Computed properties of AgNi2BiF8 (I422)

This crystal was derived from AgCu2BiF8 (I422; itself a constructed crystal) by replacing Cu by Ni.

Method
HSE06: hybrid DFT (our DFT code), gave the structure
r2SCAN: meta-GGA DFT (our DFT code), relaxed for itself
PET-OMat-S: machine-learned potential, relaxed for itself

Computing times, on virtual CPUs of a shared AMD EPYC server
Method | k-points | One run
HSE06 (our DFT code) | 3×3×3 | 72 s on 2 CPUs
r2SCAN (our DFT code) | 6×6×6 | 2.2 min on 1 CPU
r2SCAN+rVV10 (our DFT code) | 6×6×6 | 77 s on 1 CPU
HISS (our DFT code) | 3×3×3 | 89 s on 2 CPUs
PET-OMat-S | n/a | under 1 s on 1 CPU
PBEsol+DMFT (w2dynamics) | 6×6×6 | not given
One run is the wall time to compute the 12-atom cell from scratch, at fixed geometry with those k-points, plus any analysis of its bands, orbitals and charges, which differs between methods. Semilocal runs correct the energies, forces and stresses of HSE06 (our DFT code) and HISS (our DFT code) for a coarse k-mesh, and a single run's time leaves them out. DMFT's k-points and times are for primitive cells, which can have fewer atoms, and one run covers its bands and all the iterations of its loop.

A machine-learned potential finds that this structure, once disturbed, distorts and gains at least 50 meV per atom. Spin-orbit coupling is left out of the properties listed below, though the crystal holds Bi. The HSE06 k-mesh is coarse, which can put its gap about 0.05 eV off. Bulk AgNi2BiF8 was computed with parallel spins. At its relaxed geometry under PBEsol, the lower of two antiparallel starts ends within 15 meV per magnetic atom, so the true order is left open.

Structure
data_AgNi2BiF8
_symmetry_space_group_name_H-M 'I422'
_symmetry_Int_Tables_number 97
_cell_length_a 5.562
_cell_length_b 5.562
_cell_length_c 10.684
_cell_angle_alpha 90
_cell_angle_beta 90
_cell_angle_gamma 90
loop_
_atom_site_label
_atom_site_fract_x
_atom_site_fract_y
_atom_site_fract_z
F1 0.332 0.1961 0.1273
Ni1 0 0.5 0.25
Ag1 0 0 0
Bi1 0 0 0.5

Stability
At 0 K, HSE06 finds it unstable, with imaginary vibration at the zone centre (down to 76i cm⁻¹).

Properties
Property | Method and value
Band gap (eV) | HSE06 gives 4.04, r2SCAN gives 1.49
Formation energy (eV/atom) | HSE06 gives −2.147, r2SCAN gives −2.078
Spin moment per atom (μB) | HSE06 gives 0.33, r2SCAN gives 0.33
Volume per atom (Å³) | HSE06 gives 13.77, r2SCAN gives 13.30, PET-OMat-S gives 14.00

LDA in the program GPAW disagrees on the band gap, giving 0.11 eV. PBEsol in our DFT code disagrees on the band gap, giving 0.28 eV. Local-orbital LDA in the program CP2K has no result, as it didn't converge within the allowed steps. TASK in the program GPAW has no result, as it didn't converge within the allowed steps. Dynamical mean-field theory (PBEsol+DMFT in w2dynamics; U = 8.9 eV and J = 0.93 eV on Ni d; a static U of 12 eV on F p) describes the paramagnet at 600 K. Such results depend on U and J, and a gap is typically 0.6 eV off. The paramagnet is an insulator, whose states are 1% Ni d just below the gap and 88% just above. It has a gap of about 3.6 eV and unscreened d moments of up to 1.9 μB.